Relaxed crystal structures

Cu8P2S5 (Pmn21), relaxed in r2SCAN:
{"group": "Pmn2_1", "cell": {"a": 6.867, "b": 6.935, "c": 9.672}, "sites": [["Cu", "4b", 0.1811, -0.0751, 0.627], ["Cu", "4b", 0.2935, 0.1556, 0.4446], ["Cu", "4b", 0.2023, 0.4727, 0.5479], ["Cu", "2a", 0, 0.4014, 0.761], ["Cu", "2a", 0, 0.2886, 0.334], ["P", "2a", 0, 0.7528, 0.3017], ["P", "2a", 0, 0.2053, 0.5646], ["S", "2a", 0, 0.5172, 0.1693], ["S", "2a", 0, 1.0049, 0.1872], ["S", "4b", 0.251, 0.7419, 0.4196], ["S", "2a", 0, 0.7369, 0.7865]]}

CuTiS2 (R3m), relaxed in r2SCANh:
{"group": "R3m", "cell": {"a": 3.546, "c": 18.813}, "sites": [["Ti", "3a", 0, 0, 0], ["Cu", "3a", 0, 0, 0.1441], ["S", "3a", 0, 0, 0.2614], ["S", "3a", 0, 0, 0.7485]]}

CaCu4S3 (R-3m), relaxed in r2SCAN:
{"group": "R-3m", "cell": {"a": 3.897, "c": 29.092}, "sites": [["Ca", "3b", 0, 0, 0.5], ["S", "3a", 0, 0, 0], ["S", "6c", 0, 0, 0.2246], ["Cu", "6c", 0, 0, 0.0834], ["Cu", "6c", 0, 0, 0.3055]]}

YCu5S4 (R3m), relaxed in r2SCAN:
{"group": "R3m", "cell": {"a": 7.722, "c": 28.593}, "sites": [["Y", "9b", 0.5007, 0.4993, 0.5], ["S", "3a", 0, 0, 0.0017], ["S", "9b", 0.4968, 0.5032, -0.0002], ["S", "3a", 0, 0, 0.2247], ["S", "9b", 0.4991, 0.5009, 0.2221], ["S", "3a", 0, 0, 0.7762], ["S", "9b", 0.4999, 0.5001, 0.7777], ["Cu", "3a", 0, 0, 0.0855], ["Cu", "9b", 0.4992, 0.5008, 0.0836], ["Cu", "3a", 0, 0, 0.9133], ["Cu", "9b", 0.498, 0.502, 0.9169], ["Cu", "9b", 0.5066, 0.4934, 0.303], ["Cu", "3a", 0, 0, 0.6766], ["Cu", "9b", 0.504, 0.496, 0.6944]]}

NaCu5S3 (Cmcm), relaxed in r2SCAN:
{"group": "Cmcm", "cell": {"a": 3.942, "b": 6.797, "c": 22.473}, "sites": [["Na", "4a", 0, 0, 0], ["S", "4c", 0, 0.0276, 0.25], ["Cu", "4c", 0, 0.6948, 0.25], ["S", "8f", 0, 0.3358, 0.082], ["Cu", "8f", 0, 0.6671, 0.097], ["Cu", "8f", 0, 0.1993, 0.1691]]}

KCu5S3 (C2/c), relaxed in r2SCAN:
{"group": "C2/c", "cell": {"a": 11.85, "b": 6.841, "c": 23.687, "beta": 90.05}, "sites": [["K", "4a", 0, 0, 0], ["K", "8f", 0.3328, 0.0044, 0], ["S", "4e", 0, -0.0058, 0.25], ["S", "8f", 0.3367, 0.0042, 0.2499], ["Cu", "4e", 0, 0.6674, 0.25], ["Cu", "8f", 0.3333, 0.6676, 0.2565], ["S", "8f", 0.0005, 0.3373, 0.0947], ["S", "8f", 0.3354, 0.3312, 0.0952], ["S", "8f", 0.6647, 0.3324, 0.0947], ["Cu", "8f", 0.0005, 0.6666, 0.1091], ["Cu", "8f", 0.3332, 0.6674, 0.1039], ["Cu", "8f", 0.6669, 0.6672, 0.1124], ["Cu", "8f", 0.4905, 0.6768, 0.1748], ["Cu", "8f", 0.2496, 0.8978, 0.1749], ["Cu", "8f", 0.2593, 0.4275, 0.1749]]}

TlCu5S3 (Cmcm), relaxed in r2SCAN:
{"group": "Cmcm", "cell": {"a": 3.924, "b": 6.855, "c": 24.282}, "sites": [["Tl", "4a", 0, 0, 0], ["S", "4c", 0, 0.0085, 0.25], ["Cu", "4c", 0, 0.6789, 0.25], ["S", "8f", 0, 0.336, 0.0976], ["Cu", "8f", 0, 0.666, 0.1055], ["Cu", "8f", 0, 0.1808, 0.1753]]}

NaCu5S3 (Cmcm), relaxed in r2SCANh:
{"group": "Cmcm", "cell": {"a": 3.959, "b": 6.796, "c": 22.637}, "sites": [["Na", "4a", 0, 0, 0], ["S", "4c", 0, 0.0385, 0.25], ["Cu", "4c", 0, 0.7043, 0.25], ["S", "8f", 0, 0.3354, 0.0814], ["Cu", "8f", 0, 0.6679, 0.0953], ["Cu", "8f", 0, 0.206, 0.1687]]}

NaCu5S3 (C2/c), relaxed in r2SCAN:
{"group": "C2/c", "cell": {"a": 11.755, "b": 6.781, "c": 22.227, "beta": 90.03}, "sites": [["Na", "4a", 0, 0, 0], ["Na", "8f", 0.3304, 0.0112, 0.0003], ["S", "4e", 0, -0.0013, 0.25], ["S", "8f", 0.3365, 0.0067, 0.2496], ["Cu", "4e", 0, 0.6711, 0.25], ["Cu", "8f", 0.3333, 0.6699, 0.263], ["S", "8f", 0.0012, 0.3372, 0.0831], ["S", "8f", 0.3349, 0.3317, 0.085], ["S", "8f", 0.6647, 0.3343, 0.084], ["Cu", "8f", 0.0007, 0.667, 0.0984], ["Cu", "8f", 0.3333, 0.6688, 0.0891], ["Cu", "8f", 0.6667, 0.6678, 0.1076], ["Cu", "8f", 0.4811, 0.6831, 0.17], ["Cu", "8f", 0.2529, 0.8829, 0.1704], ["Cu", "8f", 0.2645, 0.4429, 0.1704]]}
